Relaxed structures: Im-3m Fe(100) on Fm-3m K2Te(111)

10 cells of Fe(100) on 3 of K2Te(111), with [010] along [10-1]; the film is strained by +4.6% and +0.7% in the plane and −2.9% along its normal. The learned potential PET-MAD placed the film on the substrate, for up to three pairs of terminations. DFT then relaxed up to 6 Å on each side of the interface, with the rest of the substrate held and the rest of the film rigid, and the same atoms of each slab alone.

The interface (Fe90K24Te12), relaxed in r2SCAN+rVV10:
126
Lattice="5.7496 0 0 -2.8748 14.9378 0 0 0 43.2" pbc="T T F"
K -0.001 3.322 7.438
K 2.874 8.302 7.438
K -0.001 13.281 7.438
Te 0 0.001 8.543
Te 2.875 4.98 8.543
Te 0 9.959 8.543
K 2.883 1.669 9.757
K 0.008 6.648 9.757
K 2.883 11.627 9.757
K 0 0 12.091
K 2.875 4.979 12.091
K 0 9.959 12.091
Te 2.875 1.66 13.264
Te 0 6.639 13.264
Te 2.875 11.618 13.264
K 0 3.32 14.438
K 2.875 8.299 14.438
K 0 13.278 14.438
K 2.875 1.66 16.785
K 0 6.639 16.785
K 2.875 11.618 16.785
Te 0 3.32 17.959
Te 2.875 8.299 17.959
Te 0 13.278 17.959
K 0 0 19.132
K 2.875 4.979 19.132
K 0 9.959 19.132
K -0.002 3.323 21.646
K 2.869 8.33 21.613
K -0.001 13.274 21.617
K 2.875 1.673 22.531
Te 2.872 4.976 22.457
Te -0.003 9.978 22.528
K 2.874 11.668 22.522
Te 0 0.001 22.602
K -0.004 6.622 22.553
Fe 1.505 4.774 25.105
Fe 4.246 4.772 25.105
Fe -1.474 13.855 25.146
Fe 1.475 13.861 25.145
Fe -1.353 10.729 25.18
Fe 1.349 10.724 25.179
Fe 1.352 1.794 25.281
Fe 4.396 1.798 25.283
Fe -1.461 7.891 25.269
Fe 1.466 7.882 25.273
Fe 0 6.295 26.404
Fe 0.002 12.317 26.42
Fe 2.875 12.281 26.401
Fe 2.876 0.33 26.483
Fe 2.876 3.31 26.47
Fe 0.001 3.359 26.465
Fe 2.877 6.3 26.456
Fe 2.876 9.338 26.511
Fe 0.002 0.306 26.563
Fe 0.001 9.3 26.566
Fe 1.44 1.843 27.901
Fe 4.313 1.843 27.901
Fe 1.437 4.826 27.853
Fe 4.316 4.826 27.854
Fe -1.439 7.787 27.895
Fe 1.443 7.786 27.893
Fe -1.437 10.832 27.878
Fe 1.44 10.832 27.879
Fe -1.428 13.757 27.872
Fe 1.432 13.757 27.873
Fe 0.002 0.33 29.272
Fe 2.877 0.333 29.261
Fe 0.002 3.342 29.262
Fe 2.877 3.337 29.259
Fe 0.002 6.302 29.256
Fe 2.877 6.304 29.26
Fe 0.002 9.305 29.268
Fe 2.876 9.311 29.262
Fe 0.002 12.295 29.267
Fe 2.877 12.292 29.263
Fe 1.439 1.834 30.639
Fe 4.314 1.834 30.639
Fe 1.439 4.822 30.639
Fe 4.314 4.822 30.639
Fe -1.435 7.809 30.639
Fe 1.439 7.809 30.639
Fe -1.435 10.797 30.639
Fe 1.439 10.797 30.639
Fe -1.435 13.784 30.639
Fe 1.439 13.784 30.639
Fe 0.002 0.34 32.025
Fe 2.877 0.34 32.025
Fe 0.002 3.328 32.025
Fe 2.877 3.328 32.025
Fe 0.002 6.316 32.025
Fe 2.877 6.316 32.025
Fe 0.002 9.303 32.025
Fe 2.877 9.303 32.025
Fe 0.002 12.291 32.025
Fe 2.877 12.291 32.025
Fe 1.439 1.834 33.41
Fe 4.314 1.834 33.41
Fe 1.439 4.822 33.41
Fe 4.314 4.822 33.41
Fe -1.435 7.809 33.41
Fe 1.439 7.809 33.41
Fe -1.435 10.797 33.41
Fe 1.439 10.797 33.41
Fe -1.435 13.784 33.41
Fe 1.439 13.784 33.41
Fe 0.002 0.34 34.796
Fe 2.877 0.34 34.796
Fe 0.002 3.328 34.796
Fe 2.877 3.328 34.796
Fe 0.002 6.316 34.796
Fe 2.877 6.316 34.796
Fe 0.002 9.303 34.796
Fe 2.877 9.303 34.796
Fe 0.002 12.291 34.796
Fe 2.877 12.291 34.796
Fe 1.439 1.834 36.181
Fe 4.314 1.834 36.181
Fe 1.439 4.822 36.181
Fe 4.314 4.822 36.181
Fe -1.435 7.809 36.181
Fe 1.439 7.809 36.181
Fe -1.435 10.797 36.181
Fe 1.439 10.797 36.181
Fe -1.435 13.784 36.181
Fe 1.439 13.784 36.181

The strained slab of Im-3m Fe(100) alone (Fe90), relaxed in r2SCAN+rVV10:
90
Lattice="5.7496 0 0 -2.8748 14.9378 0 0 0 25.6" pbc="T T F"
Fe 1.453 1.837 7.341
Fe 4.328 1.837 7.341
Fe 1.453 4.824 7.341
Fe 4.328 4.824 7.341
Fe -1.422 7.812 7.341
Fe 1.453 7.812 7.341
Fe -1.422 10.799 7.341
Fe 1.453 10.799 7.341
Fe -1.422 13.787 7.341
Fe 1.453 13.787 7.341
Fe 0.016 0.343 8.625
Fe 2.891 0.343 8.625
Fe 0.016 3.33 8.625
Fe 2.891 3.33 8.625
Fe 0.016 6.318 8.625
Fe 2.891 6.318 8.625
Fe 0.016 9.306 8.625
Fe 2.891 9.305 8.625
Fe 0.016 12.293 8.625
Fe 2.891 12.293 8.625
Fe 1.453 1.837 10.037
Fe 4.328 1.837 10.037
Fe 1.453 4.824 10.037
Fe 4.328 4.824 10.037
Fe -1.421 7.812 10.037
Fe 1.453 7.812 10.037
Fe -1.421 10.799 10.037
Fe 1.453 10.799 10.037
Fe -1.421 13.787 10.037
Fe 1.453 13.787 10.037
Fe 0.016 0.343 11.422
Fe 2.891 0.343 11.422
Fe 0.016 3.33 11.422
Fe 2.891 3.33 11.422
Fe 0.016 6.318 11.422
Fe 2.891 6.318 11.422
Fe 0.016 9.305 11.422
Fe 2.891 9.305 11.422
Fe 0.016 12.293 11.422
Fe 2.891 12.293 11.422
Fe 1.453 1.837 12.8
Fe 4.328 1.837 12.8
Fe 1.453 4.824 12.8
Fe 4.328 4.824 12.8
Fe -1.421 7.812 12.8
Fe 1.453 7.812 12.8
Fe -1.421 10.799 12.8
Fe 1.453 10.799 12.8
Fe -1.421 13.787 12.8
Fe 1.453 13.787 12.8
Fe 0.016 0.343 14.186
Fe 2.891 0.343 14.186
Fe 0.016 3.33 14.186
Fe 2.891 3.33 14.186
Fe 0.016 6.318 14.186
Fe 2.891 6.318 14.186
Fe 0.016 9.305 14.186
Fe 2.891 9.305 14.186
Fe 0.016 12.293 14.186
Fe 2.891 12.293 14.186
Fe 1.453 1.837 15.571
Fe 4.328 1.837 15.571
Fe 1.453 4.824 15.571
Fe 4.328 4.824 15.571
Fe -1.421 7.812 15.571
Fe 1.453 7.812 15.571
Fe -1.421 10.799 15.571
Fe 1.453 10.799 15.571
Fe -1.421 13.787 15.571
Fe 1.453 13.787 15.571
Fe 0.016 0.343 16.957
Fe 2.891 0.343 16.957
Fe 0.016 3.33 16.957
Fe 2.891 3.33 16.957
Fe 0.016 6.318 16.957
Fe 2.891 6.318 16.957
Fe 0.016 9.305 16.957
Fe 2.891 9.305 16.957
Fe 0.016 12.293 16.957
Fe 2.891 12.293 16.957
Fe 1.453 1.837 18.342
Fe 4.328 1.837 18.342
Fe 1.453 4.824 18.342
Fe 4.328 4.824 18.342
Fe -1.421 7.812 18.342
Fe 1.453 7.812 18.342
Fe -1.421 10.799 18.342
Fe 1.453 10.799 18.342
Fe -1.421 13.787 18.342
Fe 1.453 13.787 18.342
